Relaxed structures from a DFT study of interstitial H in amorphous In-Ga oxide (In:Ga = 1:1)

They can include metastable forms and reference structures, such as a clean host or a free molecule. Learned potentials proposed many of the starting structures, and made any amorphous part.

A periodic cell (Ga36HIn36O108, charge +1), relaxed in r2SCAN:
181
Lattice="13.2648 0 0 0 13.2648 0 0 0 13.2648" pbc="T T T"
In 3.887 0.186 0.071
O 8.005 4.714 0.185
Ga 6.97 3.153 0.399
In 3.342 3.309 0.448
O 1.257 3.715 0.409
Ga 6.979 6.143 0.739
O 7.768 11.91 0.707
In 12.804 2.468 0.804
O 11.887 8.34 0.847
In 7.501 9.649 0.789
O 8.186 1.903 0.929
O 8.057 7.62 0.94
O 9.567 9.753 0.9
O 5.353 3.153 1.201
In 4.198 10.007 1.328
O 2.885 1.394 1.448
O 3.369 5.216 1.395
O 4.564 12.029 1.402
O 10.733 2.656 1.485
O 10.5 5.591 1.548
O 4.11 7.979 1.513
In 0.6 8.469 1.474
Ga 10.303 11.389 1.456
In 0.941 12.088 1.534
O 1.939 10.145 1.62
O -0.001 0.69 1.813
In 10.086 7.8 1.863
Ga 6.351 12.139 1.904
O 12.152 11.397 2.232
In 1.493 4.838 2.398
O 6.431 5.745 2.477
O 0.689 6.71 2.5
O 6.611 10.407 2.548
O 9.85 12.87 2.501
O 12.936 3.721 2.627
Ga 11.018 4.144 2.605
O 6.522 0.426 2.806
In 8.445 1.164 2.869
In 4.932 4.197 2.962
In 11.735 0.187 3.112
Ga 2.638 1.631 3.223
O 2.898 3.446 3.257
O 10.475 9.565 3.295
In 4.252 7.545 3.523
O 1.691 12.175 3.522
O 0.237 9.219 3.636
O 4.185 9.804 3.561
O 9.079 7.348 3.74
Ga 7.319 6.652 3.815
In 2.175 10.129 3.906
Ga 12.08 10.357 3.87
O 9.28 2.669 3.999
H 10.76 2.2 4.234
O 6.153 7.939 4.337
O 5.971 2.995 4.419
O 11.131 4.515 4.389
O 4.292 5.604 4.362
O 3.72 0.896 4.493
O 11.633 1.754 4.458
In 0.413 7.161 4.534
O 1.139 1.625 4.551
O 2.458 7.92 4.608
In 6.06 10.06 4.587
In 5.772 0.825 4.734
O 1.184 5.139 4.727
In 12.998 3.421 4.776
Ga 9.659 9.062 4.846
O 12.438 12.135 4.788
Ga 0.801 13.043 4.864
O 7.77 5.419 5.121
O 8.03 0.653 5.192
O 11.768 7.081 5.241
In 9.936 5.962 5.265
O 6.013 12.04 5.32
O 8.191 10.08 5.416
Ga 2.907 5.184 5.487
Ga 9.007 2.148 5.727
Ga 6.678 4.073 5.718
O 11.399 9.854 5.668
O 2.224 10.123 6.001
In 2.72 1.605 6.221
In 7.929 12.075 6.205
O 9.565 7.933 6.383
O 2.644 3.686 6.549
Ga 2.568 8.312 6.503
O 1.659 13.059 6.491
O 3.323 6.538 6.747
O 7.701 2.934 6.78
O 5.89 9.3 6.755
O 12.847 3.786 6.907
O 0.81 7.771 6.881
In 11.669 11.479 6.885
O 4.67 1.55 6.995
In 11.666 8.12 7.031
O 5.469 4.516 7.075
O 10.226 2.282 7.172
O 9.88 5.133 7.197
Ga 2.131 11.431 7.228
O 9.744 12.353 7.175
O 12.075 0.192 7.264
In 7.838 8.738 7.267
Ga 11.133 3.865 7.675
In 5.158 6.561 7.651
O 3.869 11.675 7.75
Ga 1.223 3.747 7.795
O 7.196 6.798 7.834
Ga 4.878 10.147 7.982
Ga 4.932 3.078 8.062
O 3.557 8.794 8.075
O 0.491 11.324 8.105
O 6.855 12.23 8.072
Ga 10.443 0.642 8.155
O 1.539 1.979 8.225
In 5.121 13.254 8.341
Ga 8.584 5.695 8.464
Ga 0.84 6.824 8.481
O 12.285 6.784 8.5
O 11.493 9.753 8.474
Ga 7.982 2.452 8.579
In 0.21 0.31 8.686
O 8.39 10.111 8.676
O 1.714 5.228 8.812
O 8.751 0.839 9.013
O 6.226 2.129 9.054
O 9.546 7.016 9.343
Ga 8.243 12.146 9.317
O 8.382 4.063 9.396
O 3.791 3.445 9.482
O 11.382 4.157 9.462
Ga 9.975 9.971 9.559
O 11.586 1.016 9.71
O 4.748 6.165 9.669
In 0.018 10.026 9.718
O 1.411 7.996 9.81
O 5.069 10.192 9.825
O 10.009 11.805 9.895
O 4.131 0.572 9.991
Ga 3.243 5.144 10.01
In 11.348 6.152 10.209
In 3.276 9.049 10.191
O 1.385 0.195 10.314
In 2.442 1.936 10.299
O 1.904 10.492 10.647
In 11.836 2.77 10.918
O 0.718 3.06 10.855
O 7.508 6.005 10.903
In 5.463 1.781 11.029
Ga 8.721 7.477 10.999
O 7.032 8.411 11.016
O 7.339 11.709 10.95
O 12.757 11.664 10.989
O 13.246 5.975 11.152
Ga 5.8 6.936 11.161
O 12.492 8.748 11.197
O 9.694 9.107 11.152
Ga 6.321 10.128 11.163
Ga 8.09 4.312 11.326
Ga 1.27 12.029 11.413
In 11.031 12.889 11.404
Ga 0.632 7.622 11.519
O 4.194 7.923 11.576
O 2.651 5.139 11.742
O 6.781 3.105 11.805
O 10.135 6.393 11.924
O 9.717 3.5 11.982
Ga 0.784 4.523 12.006
O 9.136 0.523 12.074
O 3.61 2.02 12.122
Ga 7.581 12.875 12.431
O 11.594 1.406 12.545
O 5.898 0.407 12.552
In 11.147 9.552 12.579
O 12.152 4.142 12.669
O 5.569 6.127 12.838
O 5.779 10.041 12.948
O 1.599 7.736 13.022
O 11.016 11.583 13.034
O 2.01 12.437 13.021
Ga 10.459 4.96 13.062
Ga 9.774 1.946 13.16
In 3.52 6.73 13.193

A periodic cell (Ga36HIn36O108, charge +1), relaxed in HSE06:
181
Lattice="13.2648 0 0 0 13.2648 0 0 0 13.2648" pbc="T T T"
In 3.883 0.16 0.047
O 7.983 4.738 0.197
Ga 6.972 3.177 0.419
O 1.25 3.691 0.385
In 3.317 3.239 0.558
O 7.745 11.911 0.709
In 12.802 2.47 0.794
Ga 6.977 6.169 0.755
In 7.511 9.662 0.82
O 8.198 1.934 0.946
O 11.874 8.35 0.862
O 9.572 9.782 0.913
O 8.062 7.641 0.98
O 5.36 3.156 1.227
O 3.34 5.216 1.342
In 4.192 9.989 1.336
Ga 10.348 11.411 1.42
O 4.57 12 1.366
O 2.884 1.295 1.47
O 10.747 2.705 1.458
O 10.523 5.622 1.516
O 4.064 7.976 1.52
In 0.594 8.472 1.465
In 0.962 12.103 1.538
O 1.924 10.149 1.625
O 13.235 0.677 1.78
In 10.083 7.811 1.883
Ga 6.338 12.127 1.907
O 12.151 11.393 2.238
In 1.5 4.865 2.373
O 6.431 5.747 2.49
O 0.685 6.724 2.501
O 9.878 12.888 2.46
O 12.958 3.745 2.609
Ga 11.059 4.186 2.565
O 6.609 10.406 2.563
O 6.542 0.401 2.819
In 8.452 1.145 2.852
In 4.959 4.186 2.982
In 11.748 0.18 3.115
O 2.917 3.411 3.108
Ga 2.652 1.602 3.237
O 10.491 9.515 3.314
In 4.236 7.541 3.519
O 1.697 12.177 3.519
O 0.244 9.223 3.642
O 4.178 9.796 3.558
Ga 7.313 6.644 3.836
O 9.074 7.33 3.757
In 2.174 10.13 3.901
Ga 12.081 10.348 3.868
O 9.296 2.575 4.035
H 10.775 2.181 4.239
O 4.245 5.59 4.322
O 6.131 7.928 4.337
O 11.672 1.768 4.42
O 5.979 2.983 4.435
O 11.119 4.519 4.351
O 3.748 0.933 4.525
O 1.161 1.623 4.54
In 0.417 7.165 4.527
O 2.456 7.913 4.615
In 6.052 10.042 4.593
In 5.787 0.792 4.735
In 13 3.436 4.749
O 1.197 5.137 4.697
O 12.447 12.145 4.78
Ga 9.655 9.054 4.859
Ga 0.812 13.045 4.864
O 7.77 5.403 5.128
O 7.976 0.621 5.243
In 9.95 5.958 5.26
O 11.787 7.069 5.261
O 6.01 12.007 5.322
O 8.187 10.065 5.426
Ga 2.898 5.209 5.5
Ga 6.698 4.046 5.732
O 11.403 9.864 5.67
Ga 8.989 2.087 5.754
O 2.242 10.128 5.985
In 2.72 1.604 6.245
In 7.906 12.045 6.239
O 9.574 7.933 6.391
O 2.622 3.688 6.525
Ga 2.569 8.32 6.506
O 1.681 13.054 6.474
O 3.371 6.559 6.736
O 7.718 2.924 6.806
O 5.9 9.302 6.782
O 12.842 3.786 6.876
O 0.822 7.76 6.878
In 11.661 11.482 6.879
In 11.67 8.132 7.026
O 4.641 1.539 7.056
O 5.473 4.484 7.078
O 10.241 2.247 7.159
O 9.889 5.108 7.177
Ga 2.144 11.43 7.218
O 9.743 12.361 7.157
O 12.082 0.159 7.311
In 7.84 8.725 7.274
Ga 11.134 3.832 7.651
In 5.184 6.508 7.659
Ga 1.211 3.742 7.779
O 7.207 6.779 7.813
O 3.874 11.675 7.762
Ga 4.867 10.138 7.995
Ga 4.932 3.066 8.093
O 3.515 8.833 8.084
O 0.517 11.32 8.101
O 6.846 12.256 8.098
Ga 10.44 0.629 8.169
O 1.519 1.982 8.225
Ga 8.593 5.671 8.437
In 5.099 13.245 8.382
Ga 0.829 6.84 8.487
O 12.278 6.826 8.511
O 11.499 9.772 8.47
Ga 7.972 2.451 8.609
In 0.203 0.292 8.734
O 8.403 10.115 8.651
O 1.701 5.238 8.777
O 8.751 0.841 9.024
O 6.224 2.152 9.097
O 9.54 6.984 9.325
Ga 8.227 12.156 9.339
O 8.383 4.067 9.404
O 11.39 4.134 9.437
O 3.77 3.466 9.483
Ga 9.978 9.989 9.547
O 11.579 1.027 9.72
O 4.742 6.17 9.663
In 0.016 10.061 9.719
O 1.403 7.998 9.817
O 5.055 10.194 9.84
O 9.991 11.815 9.904
O 4.146 0.607 10.023
Ga 3.22 5.17 9.989
In 11.335 6.115 10.176
In 3.258 9.06 10.193
O 1.445 0.206 10.3
In 2.449 1.963 10.311
O 1.893 10.495 10.659
O 0.719 3.073 10.838
In 11.853 2.772 10.911
O 7.495 6.011 10.914
O 12.773 11.761 10.899
Ga 8.717 7.468 10.963
O 7.031 8.412 10.979
O 7.331 11.699 10.963
In 5.452 1.812 11.068
O 9.71 9.086 11.121
O 13.207 5.993 11.157
Ga 5.793 6.952 11.164
O 12.534 8.831 11.234
Ga 6.311 10.116 11.174
Ga 8.082 4.328 11.342
Ga 1.279 12.048 11.398
In 11.023 12.9 11.406
Ga 0.617 7.631 11.515
O 4.177 7.926 11.56
O 2.601 5.211 11.697
O 6.787 3.111 11.828
O 10.137 6.385 11.887
O 9.705 3.522 11.992
Ga 0.788 4.535 11.99
O 9.133 0.514 12.105
O 3.602 2.035 12.157
Ga 7.569 12.873 12.436
O 5.888 0.403 12.547
O 11.582 1.421 12.533
O 12.157 4.14 12.644
In 11.119 9.517 12.582
O 5.573 6.188 12.855
Ga 10.485 4.976 13.039
O 1.579 7.736 13.022
O 5.799 10.002 12.962
O 11.059 11.556 12.997
O 2.006 12.427 13.013
Ga 9.771 1.97 13.156
In 3.505 6.733 13.177

A periodic cell (Ga36HIn36O108, charge +1), relaxed in r2SCAN:
181
Lattice="13.2648 0 0 0 13.2648 0 0 0 13.2648" pbc="T T T"
In 3.863 0.313 0.068
In 3.334 3.433 0.336
O 7.916 4.577 0.275
Ga 6.925 3.006 0.384
O 7.869 11.771 0.447
O 1.262 3.81 0.48
In 7.535 9.528 0.553
Ga 6.908 6.033 0.694
O 8.039 7.489 0.668
O 11.876 8.221 0.935
O 8.115 1.744 0.952
In 12.754 2.571 0.976
O 9.565 9.578 1.029
O 5.298 3.141 1.177
In 4.203 10.108 1.306
O 2.835 1.521 1.432
O 4.567 12.169 1.438
O 3.403 5.288 1.492
In 0.586 8.527 1.527
Ga 6.465 12.046 1.547
O 10.663 2.582 1.551
O 4.12 8.097 1.57
In 0.896 12.187 1.591
O 10.248 5.387 1.661
In 9.991 7.543 1.691
O 1.965 10.196 1.657
Ga 10.381 11.226 1.666
O 13.254 0.799 2.031
O 12.288 11.401 2.245
O 6.544 10.284 2.286
O 9.895 12.906 2.343
In 1.485 4.853 2.517
O 6.346 5.89 2.476
O 0.888 6.803 2.564
O 6.493 0.068 2.822
O 13.06 3.672 2.778
Ga 10.214 3.855 2.83
In 8.345 0.964 2.917
In 4.858 4.21 2.928
Ga 2.405 1.738 3.188
In 11.605 0.345 3.253
O 2.889 3.488 3.385
In 4.244 7.334 3.443
O 10.377 10.175 3.434
O 4.227 10.521 3.592
O 1.734 12.249 3.567
O 8.813 2.902 3.711
O 9.078 7.556 3.661
O 0.207 9.243 3.674
H 7.17 3.186 3.81
Ga 7.342 6.743 3.783
In 4.719 12.652 3.828
In 2.174 10.16 3.881
Ga 12.143 10.502 3.956
O 6.272 3.309 4.226
O 6.068 7.961 4.299
O 3.608 0.958 4.369
O 10.88 4.467 4.439
In 6.227 9.994 4.389
O 4.327 5.552 4.457
O 11.279 1.848 4.633
In 0.454 7.221 4.571
O 2.63 8.091 4.564
O 1.048 1.667 4.656
In 12.768 3.416 4.802
O 1.215 5.255 4.826
Ga 9.679 9.198 4.824
O 12.41 12.221 4.831
Ga 0.791 13.059 4.933
O 8.762 0.527 4.974
O 7.841 5.59 5.127
O 11.788 7.095 5.242
O 6.033 11.866 5.249
In 9.949 6.071 5.335
Ga 9.549 2.173 5.448
O 8.143 10.094 5.468
Ga 2.911 5.257 5.591
O 11.459 9.848 5.73
Ga 6.894 4.136 5.779
O 2.029 10.193 5.949
In 7.954 12.239 6.049
In 2.694 1.659 6.196
O 9.591 8.016 6.351
O 7.986 2.875 6.541
Ga 2.556 8.418 6.49
O 2.701 3.75 6.634
O 1.673 13.073 6.556
O 3.385 6.678 6.791
O 0.827 7.752 6.846
O 12.852 3.885 6.918
O 4.553 1.653 7.02
O 5.786 8.901 7.016
In 11.585 11.43 7.026
O 5.611 4.555 7.053
In 11.695 8.118 7.061
O 12.037 0.129 7.322
O 10.331 2.351 7.279
O 9.976 5.232 7.282
In 7.863 8.744 7.309
Ga 2.164 11.401 7.28
O 9.642 12.269 7.374
In 5.292 6.658 7.597
O 3.972 11.728 7.558
Ga 1.224 3.799 7.801
Ga 11.186 3.932 7.789
O 7.334 6.767 7.875
O 6.897 12.232 7.914
Ga 4.935 3.144 8.029
Ga 4.847 10.153 7.953
O 3.226 9.18 8.081
In 5.196 0.064 8.184
Ga 10.485 0.702 8.237
O 0.537 11.333 8.21
O 1.491 2.031 8.254
Ga 8.079 2.462 8.382
Ga 0.869 6.858 8.49
Ga 8.677 5.707 8.556
O 12.314 6.81 8.563
O 11.486 9.728 8.561
In 0.244 0.298 8.694
O 8.4 10.049 8.765
O 6.304 2.16 8.91
O 1.735 5.263 8.853
O 8.777 0.864 9.004
Ga 8.367 12.107 9.109
O 8.409 4.034 9.372
O 3.856 3.495 9.507
O 9.592 7.009 9.512
O 11.437 4.178 9.586
O 4.757 6.261 9.628
Ga 9.966 9.911 9.693
O 11.643 0.987 9.782
In 0.017 10.052 9.811
O 5.05 10.164 9.788
O 4.182 0.581 9.878
O 1.407 8.008 9.853
Ga 3.289 5.185 10.028
O 10.04 11.742 9.997
In 3.255 9.089 10.222
O 1.458 0.176 10.313
In 2.477 1.951 10.256
In 11.399 6.181 10.324
O 1.879 10.465 10.831
O 7.318 11.741 10.762
In 5.518 1.727 10.917
O 0.752 3.041 10.936
In 11.868 2.716 11.005
O 7.513 5.956 11.006
O 7.024 8.411 11.128
Ga 6.329 10.169 11.083
O 12.779 11.672 11.111
Ga 5.776 6.943 11.171
Ga 8.725 7.413 11.174
O 12.462 8.716 11.246
Ga 8.094 4.218 11.293
O 0.015 5.984 11.259
O 9.648 9.076 11.301
Ga 1.288 12.069 11.482
In 11.042 12.826 11.521
Ga 0.653 7.646 11.566
O 4.169 7.94 11.6
O 6.778 3.033 11.78
O 2.709 5.12 11.79
O 9.158 0.527 12.018
O 9.687 3.438 12.049
O 3.663 2.051 12.072
Ga 0.792 4.515 12.06
O 10.175 6.362 12.086
Ga 7.615 12.849 12.241
O 5.919 0.37 12.522
O 11.602 1.369 12.651
O 12.139 4.108 12.748
In 11.152 9.494 12.684
O 5.481 6.089 12.822
O 5.736 10.165 12.88
Ga 10.43 4.843 13.146
O 1.604 7.799 13.074
O 2.002 12.518 13.095
Ga 9.755 1.843 13.231
In 3.496 6.796 13.245
O 10.96 11.482 13.154

A periodic cell (Ga36HIn36O108, charge +1), relaxed in HSE06:
181
Lattice="13.2648 0 0 0 13.2648 0 0 0 13.2648" pbc="T T T"
In 3.845 0.306 0.063
O 7.891 4.583 0.299
Ga 6.918 3.016 0.393
In 3.313 3.401 0.376
O 7.849 11.771 0.437
O 1.251 3.801 0.47
In 7.54 9.533 0.579
Ga 6.911 6.051 0.704
O 8.041 7.506 0.703
O 8.115 1.756 0.957
In 12.743 2.579 0.979
O 11.862 8.231 0.953
O 9.565 9.587 1.036
O 5.292 3.15 1.186
In 4.189 10.101 1.32
O 2.84 1.5 1.448
O 4.561 12.15 1.401
O 10.657 2.614 1.525
O 3.386 5.277 1.465
In 0.581 8.515 1.534
Ga 6.443 12.043 1.525
O 10.237 5.399 1.643
O 4.1 8.097 1.59
In 0.886 12.179 1.596
In 9.989 7.548 1.705
O 1.956 10.181 1.668
Ga 10.404 11.222 1.66
O 13.203 0.777 1.991
O 12.293 11.374 2.236
O 6.546 10.295 2.287
O 9.899 12.89 2.357
In 1.494 4.863 2.525
O 6.353 5.908 2.487
O 0.851 6.795 2.57
O 6.486 0.057 2.806
O 13.106 3.647 2.783
Ga 10.179 3.861 2.811
In 8.34 0.945 2.905
In 4.872 4.238 2.917
Ga 2.438 1.747 3.205
In 11.605 0.334 3.251
O 2.915 3.495 3.354
O 10.391 10.159 3.445
In 4.255 7.364 3.467
O 4.232 10.543 3.587
O 1.725 12.235 3.554
O 8.807 2.881 3.704
O 9.086 7.554 3.668
O 0.217 9.245 3.693
H 7.166 3.185 3.818
Ga 7.349 6.748 3.798
In 4.742 12.655 3.841
In 2.18 10.161 3.888
Ga 12.15 10.501 3.959
O 6.277 3.336 4.228
O 6.082 7.982 4.301
O 3.616 0.939 4.382
O 10.883 4.483 4.395
O 4.321 5.567 4.431
In 6.25 10.009 4.366
O 1.065 1.658 4.64
O 11.266 1.841 4.61
In 0.458 7.221 4.576
O 2.636 8.102 4.566
In 12.741 3.395 4.78
O 1.244 5.28 4.814
Ga 9.682 9.2 4.833
O 12.417 12.232 4.808
Ga 0.802 13.057 4.918
O 8.735 0.515 4.964
O 7.86 5.587 5.126
O 6.05 11.857 5.24
In 9.97 6.07 5.331
O 11.803 7.095 5.265
Ga 9.534 2.147 5.436
O 8.143 10.09 5.472
Ga 2.926 5.264 5.588
O 11.466 9.86 5.746
Ga 6.904 4.14 5.786
O 2.077 10.19 5.957
In 7.951 12.236 6.061
In 2.693 1.651 6.203
O 9.601 8.018 6.352
O 7.99 2.872 6.548
Ga 2.565 8.41 6.5
O 1.691 13.066 6.532
O 2.694 3.741 6.608
O 3.421 6.679 6.774
O 12.854 3.873 6.883
O 0.84 7.749 6.854
O 4.537 1.639 7.048
In 11.559 11.424 7.042
O 5.614 4.544 7.057
In 11.699 8.128 7.065
O 5.799 8.875 7.082
O 10.351 2.329 7.242
O 9.991 5.212 7.262
In 7.87 8.728 7.315
Ga 2.175 11.409 7.277
O 12.046 0.092 7.352
O 9.638 12.279 7.37
In 5.302 6.649 7.622
O 3.982 11.707 7.587
Ga 1.225 3.797 7.776
Ga 11.194 3.905 7.763
O 7.347 6.745 7.851
O 6.905 12.28 7.918
Ga 4.936 3.137 8.036
Ga 4.832 10.121 7.988
O 3.229 9.146 8.106
In 5.18 0.053 8.205
Ga 10.49 0.708 8.236
O 1.475 2.031 8.248
O 0.576 11.344 8.234
Ga 8.059 2.457 8.389
Ga 8.686 5.684 8.526
Ga 0.864 6.872 8.503
O 12.311 6.843 8.577
O 11.499 9.747 8.568
In 0.239 0.29 8.725
O 8.425 10.054 8.736
O 1.728 5.269 8.826
O 6.295 2.169 8.93
O 8.787 0.875 9
Ga 8.365 12.117 9.11
O 8.405 4.03 9.365
O 3.837 3.504 9.493
O 9.592 6.969 9.496
O 11.445 4.15 9.56
O 4.76 6.251 9.635
Ga 9.971 9.929 9.691
O 11.646 1 9.774
In 0.02 10.085 9.829
O 5.027 10.171 9.82
O 4.186 0.607 9.884
O 1.4 8.011 9.871
Ga 3.275 5.193 10.019
O 10.029 11.753 10.003
In 3.234 9.101 10.245
O 1.48 0.196 10.316
In 2.478 1.97 10.251
In 11.39 6.135 10.299
O 7.316 11.725 10.76
In 5.506 1.738 10.936
O 0.757 3.053 10.927
O 1.873 10.48 10.852
In 11.894 2.712 10.997
O 7.506 5.954 11.024
Ga 8.727 7.399 11.14
O 7.024 8.403 11.092
Ga 6.323 10.156 11.095
O 12.784 11.739 11.07
Ga 5.77 6.95 11.177
Ga 8.082 4.219 11.288
O 13.252 5.993 11.267
O 12.5 8.787 11.289
O 9.668 9.051 11.275
Ga 1.288 12.093 11.482
In 11.03 12.832 11.53
Ga 0.638 7.649 11.575
O 4.15 7.932 11.593
O 6.771 3.036 11.79
O 2.686 5.145 11.768
O 9.147 0.522 12.026
O 3.651 2.053 12.087
O 9.664 3.456 12.052
Ga 0.798 4.524 12.054
O 10.18 6.349 12.055
Ga 7.604 12.843 12.231
O 5.905 0.36 12.508
O 11.581 1.381 12.632
O 12.135 4.097 12.733
In 11.131 9.475 12.691
O 5.485 6.133 12.84
O 5.751 10.127 12.893
Ga 10.438 4.849 13.134
O 1.589 7.779 13.087
O 10.969 11.464 13.14
O 1.985 12.52 13.106
Ga 9.742 1.862 13.212
In 3.491 6.798 13.246

A periodic cell (Ga36HIn36O108, charge +1), relaxed in r2SCAN:
181
Lattice="13.2648 0 0 0 13.2648 0 0 0 13.2648" pbc="T T T"
In 3.849 0.231 0.099
O 8.057 4.734 0.219
In 3.315 3.386 0.331
Ga 6.955 3.205 0.38
O 1.205 3.743 0.443
O 7.755 11.901 0.673
In 12.73 2.499 0.847
Ga 7.006 6.155 0.763
In 7.487 9.658 0.784
O 8.071 7.642 0.949
O 11.878 8.343 0.888
O 8.127 1.933 0.964
O 9.554 9.807 0.953
O 5.315 3.223 1.139
O 2.873 1.499 1.436
O 3.337 5.232 1.394
In 4.205 10.057 1.369
Ga 10.255 11.487 1.418
O 4.574 12.081 1.415
O 4.125 8.024 1.534
In 0.596 8.482 1.5
O 10.639 2.657 1.581
O 10.464 5.606 1.605
O 1.919 10.172 1.643
In 0.849 12.106 1.559
O 13.235 0.753 1.907
In 10.076 7.827 1.913
Ga 6.377 12.182 1.891
O 12.078 11.45 2.272
In 1.454 4.863 2.408
O 9.806 13.015 2.379
O 6.433 5.74 2.494
O 0.663 6.731 2.537
O 6.576 10.436 2.537
Ga 10.982 4.169 2.65
O 12.876 3.763 2.674
O 6.542 0.433 2.855
In 8.407 1.311 2.95
In 4.851 4.224 2.92
In 11.649 0.241 3.168
Ga 2.481 1.691 3.195
O 2.812 3.488 3.328
O 10.478 9.527 3.346
O 1.588 12.177 3.543
In 4.247 7.598 3.555
O 4.173 9.865 3.607
O 0.206 9.235 3.654
O 9.043 7.354 3.773
Ga 7.286 6.65 3.854
In 2.142 10.155 3.924
Ga 12.05 10.379 3.902
O 8.668 3.013 4.218
O 5.831 2.907 4.319
O 4.232 5.636 4.308
O 3.504 0.841 4.449
O 6.153 7.978 4.351
O 11.517 1.764 4.544
O 10.977 4.373 4.481
In 5.514 0.818 4.641
O 1.032 1.651 4.588
In 0.389 7.186 4.574
O 2.446 7.934 4.626
In 6.077 10.126 4.596
In 12.947 3.416 4.811
O 1.126 5.157 4.765
O 12.355 12.137 4.83
Ga 9.65 9.058 4.889
Ga 0.717 13.053 4.894
O 8.766 0.612 5.106
O 7.744 5.441 5.188
Ga 9.916 2.153 5.326
In 9.886 5.967 5.283
O 11.738 7.03 5.28
O 6.148 12.19 5.262
Ga 7.1 3.727 5.357
O 8.201 10.13 5.419
Ga 2.875 5.19 5.454
O 11.397 9.832 5.722
O 2.145 10.118 6.005
H 7.93 1.595 6.134
In 8.071 12.167 6.12
In 2.642 1.604 6.241
O 9.521 7.946 6.421
O 2.658 3.698 6.548
Ga 2.566 8.297 6.517
O 1.592 13.052 6.514
O 7.538 2.359 6.652
O 3.4 6.52 6.739
O 5.872 9.428 6.708
O 4.624 1.47 6.92
O 12.839 3.832 6.943
O 0.819 7.708 6.887
O 5.776 4.302 6.956
In 11.672 11.446 6.96
In 11.622 8.079 7.076
O 10.237 2.365 7.19
O 9.863 5.154 7.219
Ga 2.106 11.421 7.236
O 12.058 0.196 7.272
In 7.778 8.784 7.269
O 9.744 12.271 7.373
In 5.269 6.233 7.539
Ga 11.145 3.938 7.746
O 3.862 11.697 7.7
Ga 1.234 3.775 7.793
O 7.197 6.838 7.866
Ga 4.998 3.005 7.955
Ga 4.811 10.137 7.969
O 6.946 12.296 7.982
O 3.419 8.899 8.083
O 0.468 11.309 8.138
Ga 10.462 0.679 8.17
O 1.5 1.995 8.219
In 5.168 13.228 8.313
Ga 7.989 2.347 8.502
Ga 8.571 5.723 8.475
O 12.279 6.746 8.539
Ga 0.835 6.815 8.514
O 11.485 9.703 8.532
In 0.194 0.299 8.712
O 8.373 10.066 8.74
O 1.728 5.226 8.847
O 6.236 2.041 9.023
O 8.82 0.833 9.077
Ga 8.306 12.089 9.244
O 8.33 4 9.267
O 3.821 3.402 9.383
O 9.561 7.006 9.384
O 11.34 4.181 9.538
O 4.802 6.067 9.61
Ga 9.964 9.91 9.618
O 11.598 1.024 9.74
O 1.374 8.006 9.838
In 0.009 10.022 9.769
O 5.061 10.154 9.807
O 4.14 0.545 9.949
Ga 3.291 5.084 10.003
O 10.005 11.729 9.994
In 3.256 9.048 10.202
O 1.442 0.163 10.281
In 2.452 1.93 10.256
In 11.355 6.173 10.291
O 1.885 10.465 10.748
O 7.522 5.933 10.841
O 0.692 3.021 10.896
O 7.311 11.694 10.891
In 5.462 1.746 11
In 11.793 2.77 10.975
Ga 8.707 7.436 11.036
O 7.016 8.355 11.024
O 12.765 11.709 10.973
Ga 5.801 6.867 11.112
Ga 6.329 10.094 11.137
Ga 8.083 4.219 11.191
O 13.263 5.971 11.209
O 9.664 9.069 11.221
O 12.474 8.738 11.25
Ga 1.269 12.048 11.439
In 11.013 12.889 11.417
O 4.161 7.812 11.501
Ga 0.636 7.631 11.562
O 6.739 3.124 11.788
O 2.699 5.027 11.753
O 9.655 3.445 11.966
Ga 0.764 4.498 12.023
O 10.099 6.381 11.975
O 9.103 0.497 12.101
O 3.599 2.01 12.083
Ga 7.54 12.838 12.377
O 5.874 0.396 12.546
O 11.537 1.399 12.61
In 11.118 9.542 12.631
O 12.059 4.137 12.715
O 5.605 6.138 12.843
O 5.764 10.025 12.926
O 11.063 11.583 13.039
Ga 10.295 4.93 13.121
O 1.616 7.727 13.058
O 1.949 12.493 13.067
Ga 9.713 1.906 13.204
In 3.556 6.757 13.216
